Relaxed structures from a DFT study of the etch step *MoCl2 + *Cl → MoCl3(g) (the Mo is an adatom, and takes Cl from the terrace) on Mo(110) with 0.9 Cl per nm² on its terrace

They can include metastable forms and reference structures, such as a clean host or a free molecule. Learned potentials proposed many of the starting structures, and made any amorphous part.

A slab (3 Cl and 65 Mo atoms), relaxed in r2SCAN+rVV10 with the first 32 atoms held:
68
Lattice="10.8912 0 0 -3.6304 10.2683 0 0 0 22.5" pbc="T T F"
Mo 0.908 1.284 6
Mo 3.63 1.284 6
Mo 6.353 1.284 6
Mo 9.076 1.284 6
Mo 0 3.851 6
Mo 2.723 3.851 6
Mo 5.446 3.851 6
Mo 8.168 3.851 6
Mo -0.908 6.418 6
Mo 1.815 6.418 6
Mo 4.538 6.418 6
Mo 7.261 6.418 6
Mo -1.815 8.985 6
Mo 0.908 8.985 6
Mo 3.63 8.985 6
Mo 6.353 8.985 6
Mo 0 0 8.223
Mo 2.723 0 8.223
Mo 5.446 0 8.223
Mo 8.168 0 8.223
Mo -0.908 2.567 8.223
Mo 1.815 2.567 8.223
Mo 4.538 2.567 8.223
Mo 7.261 2.567 8.223
Mo -1.815 5.134 8.223
Mo 0.908 5.134 8.223
Mo 3.63 5.134 8.223
Mo 6.353 5.134 8.223
Mo -2.723 7.701 8.223
Mo 0 7.701 8.223
Mo 2.723 7.701 8.223
Mo 5.446 7.701 8.223
Mo 0.905 1.309 10.441
Mo 3.622 1.274 10.448
Mo 6.33 1.252 10.406
Mo 8.176 3.875 10.45
Mo -0.899 6.425 10.441
Mo 4.518 6.411 10.438
Mo 3.633 8.974 10.447
Mo 9.082 1.28 10.454
Mo 2.74 3.843 10.467
Mo 5.446 3.832 10.452
Mo -0.007 3.858 10.47
Mo 1.824 6.407 10.462
Mo 7.275 6.442 10.453
Mo -1.828 8.996 10.474
Mo 0.901 8.972 10.455
Mo 6.354 8.987 10.466
Mo 2.749 0.016 12.577
Mo 8.112 0.005 12.611
Mo 10.855 0.07 12.632
Mo 7.281 2.489 12.564
Mo 1.838 2.554 12.571
Mo 4.546 2.573 12.646
Mo 0.94 5.124 12.574
Mo 3.6 5.174 12.639
Mo 6.324 5.18 12.618
Mo -2.638 7.668 12.63
Mo -0.016 7.713 12.569
Mo 2.75 7.701 12.594
Mo 5.411 7.765 12.611
Mo 1.826 10.266 12.558
Mo -0.844 2.517 12.679
Mo 8.995 5.162 12.696
Mo 7.459 3.907 14.468
Cl 6.906 8.616 14.519
Cl 4.95 4.188 14.723
Cl -1.024 4.01 14.829

A slab (3 Cl and 65 Mo atoms), relaxed in r2SCAN+rVV10 with the first 32 atoms held:
68
Lattice="10.8912 0 0 -3.6304 10.2683 0 0 0 22.5" pbc="T T F"
Mo 0.908 1.284 6
Mo 3.63 1.284 6
Mo 6.353 1.284 6
Mo 9.076 1.284 6
Mo 0 3.851 6
Mo 2.723 3.851 6
Mo 5.446 3.851 6
Mo 8.168 3.851 6
Mo -0.908 6.418 6
Mo 1.815 6.418 6
Mo 4.538 6.418 6
Mo 7.261 6.418 6
Mo -1.815 8.985 6
Mo 0.908 8.985 6
Mo 3.63 8.985 6
Mo 6.353 8.985 6
Mo 0 0 8.223
Mo 2.723 0 8.223
Mo 5.446 0 8.223
Mo 8.168 0 8.223
Mo -0.908 2.567 8.223
Mo 1.815 2.567 8.223
Mo 4.538 2.567 8.223
Mo 7.261 2.567 8.223
Mo -1.815 5.134 8.223
Mo 0.908 5.134 8.223
Mo 3.63 5.134 8.223
Mo 6.353 5.134 8.223
Mo -2.723 7.701 8.223
Mo 0 7.701 8.223
Mo 2.723 7.701 8.223
Mo 5.446 7.701 8.223
Mo 6.332 1.242 10.417
Mo 3.626 1.271 10.436
Mo 9.091 1.285 10.438
Mo 1.823 6.394 10.448
Mo 4.525 6.414 10.449
Mo 7.282 6.433 10.435
Mo 6.348 8.993 10.448
Mo 0.903 1.294 10.451
Mo 2.742 3.845 10.463
Mo 5.448 3.83 10.453
Mo -0.005 3.859 10.473
Mo 8.177 3.872 10.455
Mo -0.893 6.426 10.453
Mo -1.818 8.992 10.453
Mo 0.91 8.968 10.478
Mo 3.626 8.981 10.463
Mo 2.732 0.005 12.584
Mo 10.866 0.036 12.59
Mo 5.375 0.052 12.609
Mo 7.294 2.49 12.557
Mo 1.837 2.551 12.565
Mo 4.573 2.553 12.649
Mo 0.939 5.118 12.575
Mo 3.597 5.193 12.641
Mo 6.348 5.198 12.648
Mo -2.72 7.709 12.584
Mo -0.023 7.698 12.561
Mo 2.765 7.675 12.63
Mo 5.497 7.708 12.571
Mo 4.569 10.211 12.643
Mo -0.846 2.543 12.669
Mo 9.009 5.151 12.698
Mo 7.481 3.888 14.465
Cl 3.034 9.382 14.538
Cl 4.951 4.168 14.701
Cl -1.01 4.014 14.847

A slab (3 Cl and 65 Mo atoms), relaxed in r2SCAN+rVV10 with the first 32 atoms held:
68
Lattice="10.8912 0 0 -3.6304 10.2683 0 0 0 22.5" pbc="T T F"
Mo 0.908 1.284 6
Mo 3.63 1.284 6
Mo 6.353 1.284 6
Mo 9.076 1.284 6
Mo 0 3.851 6
Mo 2.723 3.851 6
Mo 5.446 3.851 6
Mo 8.168 3.851 6
Mo -0.908 6.418 6
Mo 1.815 6.418 6
Mo 4.538 6.418 6
Mo 7.261 6.418 6
Mo -1.815 8.985 6
Mo 0.908 8.985 6
Mo 3.63 8.985 6
Mo 6.353 8.985 6
Mo 0 0 8.223
Mo 2.723 0 8.223
Mo 5.446 0 8.223
Mo 8.168 0 8.223
Mo -0.908 2.567 8.223
Mo 1.815 2.567 8.223
Mo 4.538 2.567 8.223
Mo 7.261 2.567 8.223
Mo -1.815 5.134 8.223
Mo 0.908 5.134 8.223
Mo 3.63 5.134 8.223
Mo 6.353 5.134 8.223
Mo -2.723 7.701 8.223
Mo 0 7.701 8.223
Mo 2.723 7.701 8.223
Mo 5.446 7.701 8.223
Mo 6.35 1.295 10.448
Mo -0.009 3.843 10.441
Mo 5.465 3.859 10.437
Mo 1.808 6.394 10.45
Mo -1.813 8.96 10.441
Mo 3.654 9.016 10.406
Mo 6.361 8.995 10.449
Mo 0.921 1.273 10.475
Mo 3.63 1.281 10.466
Mo 9.083 1.296 10.455
Mo 2.707 3.827 10.453
Mo 8.16 3.861 10.463
Mo -0.901 6.41 10.471
Mo 4.537 6.436 10.453
Mo 7.244 6.425 10.466
Mo 0.901 8.988 10.454
Mo 8.158 0.003 12.558
Mo 4.572 2.504 12.611
Mo -0.892 2.556 12.569
Mo 1.731 2.599 12.63
Mo 7.233 2.567 12.594
Mo 3.66 5.089 12.619
Mo 6.383 5.094 12.638
Mo 9.045 5.145 12.576
Mo 5.438 7.696 12.646
Mo 8.145 7.715 12.571
Mo 2.703 7.78 12.565
Mo -0.872 10.199 12.632
Mo 1.871 10.263 12.611
Mo 7.234 10.252 12.579
Mo 0.988 5.107 12.696
Mo -0.062 7.752 12.678
Cl 3.078 1.651 14.52
Mo 2.521 6.362 14.469
Cl 5.031 6.082 14.723
Cl 0.112 6.257 14.827

A molecule (3 Cl and 1 Mo atoms, net moment 3 μB), relaxed in r2SCAN+rVV10:
4
pbc="F F F"
Mo 0 0 0
Cl -1.369 -0.672 -1.643
Cl 2.209 0.125 -0.363
Cl -0.84 0.547 2.005

A slab (3 Cl and 65 Mo atoms), relaxed in r2SCAN+rVV10 with the first 32 atoms held:
68
Lattice="10.8912 0 0 -3.6304 10.2683 0 0 0 22.5" pbc="T T F"
Mo 0.908 1.284 6
Mo 3.63 1.284 6
Mo 6.353 1.284 6
Mo 9.076 1.284 6
Mo 0 3.851 6
Mo 2.723 3.851 6
Mo 5.446 3.851 6
Mo 8.168 3.851 6
Mo -0.908 6.418 6
Mo 1.815 6.418 6
Mo 4.538 6.418 6
Mo 7.261 6.418 6
Mo -1.815 8.985 6
Mo 0.908 8.985 6
Mo 3.63 8.985 6
Mo 6.353 8.985 6
Mo 0 0 8.223
Mo 2.723 0 8.223
Mo 5.446 0 8.223
Mo 8.168 0 8.223
Mo -0.908 2.567 8.223
Mo 1.815 2.567 8.223
Mo 4.538 2.567 8.223
Mo 7.261 2.567 8.223
Mo -1.815 5.134 8.223
Mo 0.908 5.134 8.223
Mo 3.63 5.134 8.223
Mo 6.353 5.134 8.223
Mo -2.723 7.701 8.223
Mo 0 7.701 8.223
Mo 2.723 7.701 8.223
Mo 5.446 7.701 8.223
Mo 0.899 1.258 10.436
Mo 5.461 3.861 10.437
Mo 4.554 6.448 10.425
Mo -1.821 8.968 10.422
Mo 3.64 8.994 10.441
Mo 3.617 1.28 10.451
Mo 6.345 1.286 10.46
Mo 9.069 1.291 10.457
Mo 0.005 3.831 10.459
Mo 2.71 3.841 10.462
Mo 8.171 3.854 10.455
Mo -0.889 6.408 10.475
Mo 1.823 6.424 10.478
Mo 7.269 6.419 10.452
Mo 0.913 8.977 10.464
Mo 6.352 8.989 10.458
Mo 7.244 10.257 12.548
Mo 8.167 -0.001 12.591
Mo 1.74 2.555 12.637
Mo 7.239 2.564 12.588
Mo 9.962 2.583 12.595
Mo 3.707 5.137 12.588
Mo 6.386 5.123 12.604
Mo 9.068 5.133 12.588
Mo -2.717 7.691 12.58
Mo 5.42 7.686 12.564
Mo -0.091 7.786 12.613
Mo -0.882 10.243 12.604
Mo 1.882 10.253 12.553
Mo 4.545 2.587 12.674
Mo 2.745 7.671 12.658
Mo 0.967 5.093 12.78
Mo 2.641 3.995 14.519
Cl 3.161 1.574 14.63
Cl 1.164 7.013 14.552
Cl 2.379 4.655 16.707

A slab (3 Cl and 65 Mo atoms), relaxed in r2SCAN+rVV10 with the first 32 atoms held:
68
Lattice="10.8912 0 0 -3.6304 10.2683 0 0 0 22.5" pbc="T T F"
Mo 0.908 1.284 6
Mo 3.63 1.284 6
Mo 6.353 1.284 6
Mo 9.076 1.284 6
Mo 0 3.851 6
Mo 2.723 3.851 6
Mo 5.446 3.851 6
Mo 8.168 3.851 6
Mo -0.908 6.418 6
Mo 1.815 6.418 6
Mo 4.538 6.418 6
Mo 7.261 6.418 6
Mo -1.815 8.985 6
Mo 0.908 8.985 6
Mo 3.63 8.985 6
Mo 6.353 8.985 6
Mo 0 0 8.223
Mo 2.723 0 8.223
Mo 5.446 0 8.223
Mo 8.168 0 8.223
Mo -0.908 2.567 8.223
Mo 1.815 2.567 8.223
Mo 4.538 2.567 8.223
Mo 7.261 2.567 8.223
Mo -1.815 5.134 8.223
Mo 0.908 5.134 8.223
Mo 3.63 5.134 8.223
Mo 6.353 5.134 8.223
Mo -2.723 7.701 8.223
Mo 0 7.701 8.223
Mo 2.723 7.701 8.223
Mo 5.446 7.701 8.223
Mo 3.616 1.277 10.448
Mo 6.328 1.267 10.435
Mo 9.082 1.283 10.44
Mo -0.904 6.43 10.443
Mo 1.821 6.412 10.449
Mo 7.283 6.452 10.423
Mo 3.63 8.98 10.439
Mo 0.896 1.291 10.462
Mo 2.73 3.842 10.472
Mo 5.443 3.83 10.462
Mo -0.012 3.85 10.457
Mo 8.162 3.867 10.458
Mo 4.547 6.421 10.466
Mo -1.796 8.997 10.451
Mo 0.912 8.977 10.457
Mo 6.363 8.981 10.462
Mo 10.872 0.018 12.572
Mo -0.882 2.526 12.648
Mo 7.271 2.487 12.637
Mo 1.791 2.582 12.588
Mo -1.773 5.093 12.611
Mo 0.89 5.147 12.572
Mo 3.561 5.154 12.648
Mo 6.352 5.207 12.635
Mo -2.686 7.669 12.608
Mo -0.022 7.687 12.587
Mo 2.731 7.66 12.595
Mo 5.375 7.783 12.636
Mo 4.552 10.221 12.577
Mo -0.897 10.262 12.561
Mo 1.817 10.257 12.58
Mo 4.606 2.531 12.69
Mo 6.104 3.692 14.474
Cl 6.731 7.023 14.576
Cl 8.644 3.514 14.713
Cl 3.675 3.645 14.826

A slab (3 Cl and 65 Mo atoms), relaxed in r2SCAN+rVV10 with the first 32 atoms held:
68
Lattice="10.8912 0 0 -3.6304 10.2683 0 0 0 22.5" pbc="T T F"
Mo 0.908 1.284 6
Mo 3.63 1.284 6
Mo 6.353 1.284 6
Mo 9.076 1.284 6
Mo 0 3.851 6
Mo 2.723 3.851 6
Mo 5.446 3.851 6
Mo 8.168 3.851 6
Mo -0.908 6.418 6
Mo 1.815 6.418 6
Mo 4.538 6.418 6
Mo 7.261 6.418 6
Mo -1.815 8.985 6
Mo 0.908 8.985 6
Mo 3.63 8.985 6
Mo 6.353 8.985 6
Mo 0 0 8.223
Mo 2.723 0 8.223
Mo 5.446 0 8.223
Mo 8.168 0 8.223
Mo -0.908 2.567 8.223
Mo 1.815 2.567 8.223
Mo 4.538 2.567 8.223
Mo 7.261 2.567 8.223
Mo -1.815 5.134 8.223
Mo 0.908 5.134 8.223
Mo 3.63 5.134 8.223
Mo 6.353 5.134 8.223
Mo -2.723 7.701 8.223
Mo 0 7.701 8.223
Mo 2.723 7.701 8.223
Mo 5.446 7.701 8.223
Mo 3.604 1.251 10.423
Mo 9.079 1.278 10.439
Mo 0.004 3.853 10.439
Mo 8.176 3.88 10.435
Mo 1.823 6.414 10.448
Mo 7.262 6.433 10.449
Mo 0.897 8.976 10.444
Mo 0.914 1.276 10.461
Mo 6.335 1.284 10.458
Mo 2.722 3.841 10.466
Mo 5.465 3.86 10.462
Mo -0.899 6.416 10.457
Mo 4.549 6.413 10.471
Mo -1.822 8.962 10.452
Mo 3.627 8.996 10.457
Mo 6.343 8.993 10.462
Mo 10.867 0.014 12.572
Mo 4.469 2.543 12.636
Mo -0.857 2.569 12.578
Mo 1.713 2.607 12.636
Mo 7.34 2.585 12.637
Mo -1.802 5.136 12.579
Mo 0.948 5.14 12.595
Mo 3.589 5.194 12.648
Mo -2.715 7.692 12.561
Mo 0.007 7.728 12.588
Mo 2.705 7.713 12.572
Mo 5.423 7.722 12.588
Mo -0.864 10.244 12.609
Mo 1.867 10.243 12.611
Mo 4.586 10.258 12.649
Mo 6.409 5.082 12.691
Mo 5.817 3.277 14.475
Cl 2.887 1.581 14.576
Cl 6.83 0.943 14.713
Cl 5.048 5.581 14.828

A slab (3 Cl and 65 Mo atoms), relaxed in r2SCAN+rVV10 with the first 32 atoms held:
68
Lattice="10.8912 0 0 -3.6304 10.2683 0 0 0 22.5" pbc="T T F"
Mo 0.908 1.284 6
Mo 3.63 1.284 6
Mo 6.353 1.284 6
Mo 9.076 1.284 6
Mo 0 3.851 6
Mo 2.723 3.851 6
Mo 5.446 3.851 6
Mo 8.168 3.851 6
Mo -0.908 6.418 6
Mo 1.815 6.418 6
Mo 4.538 6.418 6
Mo 7.261 6.418 6
Mo -1.815 8.985 6
Mo 0.908 8.985 6
Mo 3.63 8.985 6
Mo 6.353 8.985 6
Mo 0 0 8.223
Mo 2.723 0 8.223
Mo 5.446 0 8.223
Mo 8.168 0 8.223
Mo -0.908 2.567 8.223
Mo 1.815 2.567 8.223
Mo 4.538 2.567 8.223
Mo 7.261 2.567 8.223
Mo -1.815 5.134 8.223
Mo 0.908 5.134 8.223
Mo 3.63 5.134 8.223
Mo 6.353 5.134 8.223
Mo -2.723 7.701 8.223
Mo 0 7.701 8.223
Mo 2.723 7.701 8.223
Mo 5.446 7.701 8.223
Mo 3.609 1.249 10.423
Mo 0.904 1.271 10.444
Mo 9.07 1.289 10.449
Mo 1.809 6.419 10.439
Mo 4.563 6.434 10.435
Mo 7.275 6.424 10.448
Mo 3.631 8.989 10.439
Mo 6.344 1.28 10.466
Mo 2.729 3.834 10.458
Mo 0.012 3.851 10.457
Mo 5.448 3.871 10.462
Mo 8.161 3.859 10.471
Mo -0.896 6.41 10.462
Mo -1.835 8.972 10.452
Mo 0.898 8.988 10.462
Mo 6.349 8.992 10.457
Mo 0.022 0.014 12.588
Mo 2.685 0.033 12.607
Mo 8.159 0.04 12.595
Mo 4.539 2.494 12.636
Mo 7.331 2.548 12.648
Mo -0.891 2.553 12.572
Mo 1.773 2.608 12.61
Mo -1.79 5.119 12.588
Mo 0.882 5.175 12.649
Mo 3.619 5.215 12.637
Mo 0.02 7.683 12.572
Mo 2.707 7.748 12.577
Mo 5.443 7.713 12.579
Mo 8.157 7.706 12.56
Mo 1.888 10.185 12.636
Mo 6.284 5.168 12.69
Mo 4.784 4.009 14.475
Cl 4.159 0.68 14.575
Cl 2.245 4.187 14.712
Cl 7.212 4.056 14.828

A slab (3 Cl and 65 Mo atoms), relaxed in r2SCAN+rVV10 with the first 32 atoms held:
68
Lattice="10.8912 0 0 -3.6304 10.2683 0 0 0 22.5" pbc="T T F"
Mo 0.908 1.284 6
Mo 3.63 1.284 6
Mo 6.353 1.284 6
Mo 9.076 1.284 6
Mo 0 3.851 6
Mo 2.723 3.851 6
Mo 5.446 3.851 6
Mo 8.168 3.851 6
Mo -0.908 6.418 6
Mo 1.815 6.418 6
Mo 4.538 6.418 6
Mo 7.261 6.418 6
Mo -1.815 8.985 6
Mo 0.908 8.985 6
Mo 3.63 8.985 6
Mo 6.353 8.985 6
Mo 0 0 8.223
Mo 2.723 0 8.223
Mo 5.446 0 8.223
Mo 8.168 0 8.223
Mo -0.908 2.567 8.223
Mo 1.815 2.567 8.223
Mo 4.538 2.567 8.223
Mo 7.261 2.567 8.223
Mo -1.815 5.134 8.223
Mo 0.908 5.134 8.223
Mo 3.63 5.134 8.223
Mo 6.353 5.134 8.223
Mo -2.723 7.701 8.223
Mo 0 7.701 8.223
Mo 2.723 7.701 8.223
Mo 5.446 7.701 8.223
Mo 0.892 1.253 10.426
Mo -0.015 3.84 10.437
Mo 4.546 6.444 10.435
Mo -1.825 8.976 10.442
Mo 3.636 9.001 10.422
Mo 3.622 1.277 10.477
Mo 6.335 1.293 10.475
Mo 9.068 1.282 10.452
Mo 8.166 3.848 10.455
Mo 2.735 3.86 10.462
Mo 5.441 3.87 10.459
Mo -0.9 6.415 10.46
Mo 1.828 6.421 10.451
Mo 7.267 6.41 10.458
Mo 0.901 8.992 10.464
Mo 6.354 8.98 10.458
Mo 5.462 7.713 12.549
Mo 0.026 0.014 12.565
Mo 8.162 0.01 12.58
Mo 1.739 2.565 12.589
Mo 7.269 2.568 12.588
Mo 9.951 2.579 12.604
Mo -1.794 5.137 12.588
Mo 3.705 5.144 12.638
Mo 6.375 5.117 12.596
Mo -2.722 7.702 12.591
Mo -0.067 7.716 12.553
Mo 2.697 7.726 12.603
Mo 1.906 10.183 12.612
Mo 2.7 0.032 12.659
Mo 0.899 5.117 12.675
Mo 4.478 2.609 12.78
Mo 2.808 3.708 14.521
Cl 4.282 0.69 14.552
Cl 2.285 6.127 14.629
Cl 3.042 3.049 16.712

A slab (3 Cl and 65 Mo atoms), relaxed in r2SCAN+rVV10 with the first 32 atoms held:
68
Lattice="10.8912 0 0 -3.6304 10.2683 0 0 0 22.5" pbc="T T F"
Mo 0.908 1.284 6
Mo 3.63 1.284 6
Mo 6.353 1.284 6
Mo 9.076 1.284 6
Mo 0 3.851 6
Mo 2.723 3.851 6
Mo 5.446 3.851 6
Mo 8.168 3.851 6
Mo -0.908 6.418 6
Mo 1.815 6.418 6
Mo 4.538 6.418 6
Mo 7.261 6.418 6
Mo -1.815 8.985 6
Mo 0.908 8.985 6
Mo 3.63 8.985 6
Mo 6.353 8.985 6
Mo 0 0 8.223
Mo 2.723 0 8.223
Mo 5.446 0 8.223
Mo 8.168 0 8.223
Mo -0.908 2.567 8.223
Mo 1.815 2.567 8.223
Mo 4.538 2.567 8.223
Mo 7.261 2.567 8.223
Mo -1.815 5.134 8.223
Mo 0.908 5.134 8.223
Mo 3.63 5.134 8.223
Mo 6.353 5.134 8.223
Mo -2.723 7.701 8.223
Mo 0 7.701 8.223
Mo 2.723 7.701 8.223
Mo 5.446 7.701 8.223
Mo 0.907 1.256 10.431
Mo 4.563 6.428 10.431
Mo 7.273 6.422 10.44
Mo -1.816 8.971 10.44
Mo 3.62 1.28 10.463
Mo 6.351 1.285 10.454
Mo 9.072 1.292 10.454
Mo 0.011 3.838 10.459
Mo 2.709 3.86 10.474
Mo 5.445 3.859 10.464
Mo 8.164 3.86 10.458
Mo -0.898 6.411 10.458
Mo 1.83 6.413 10.459
Mo 0.896 8.986 10.458
Mo 3.621 8.986 10.454
Mo 6.347 8.988 10.463
Mo 8.162 0.004 12.604
Mo 4.574 2.546 12.619
Mo 7.294 2.522 12.581
Mo 9.966 2.559 12.585
Mo 6.362 5.124 12.625
Mo 9.04 5.14 12.567
Mo -2.721 7.7 12.578
Mo -0.018 7.734 12.567
Mo 2.724 7.721 12.587
Mo 5.448 7.708 12.556
Mo -0.892 10.266 12.629
Mo 1.867 10.257 12.58
Mo 7.254 10.262 12.554
Mo 1.752 2.561 12.656
Mo 0.916 5.127 12.748
Mo 3.613 5.196 12.658
Mo 2.424 4.06 14.547
Cl 4.972 4.333 14.74
Cl 2.953 1.557 14.765
Cl 0.55 5.366 15.27
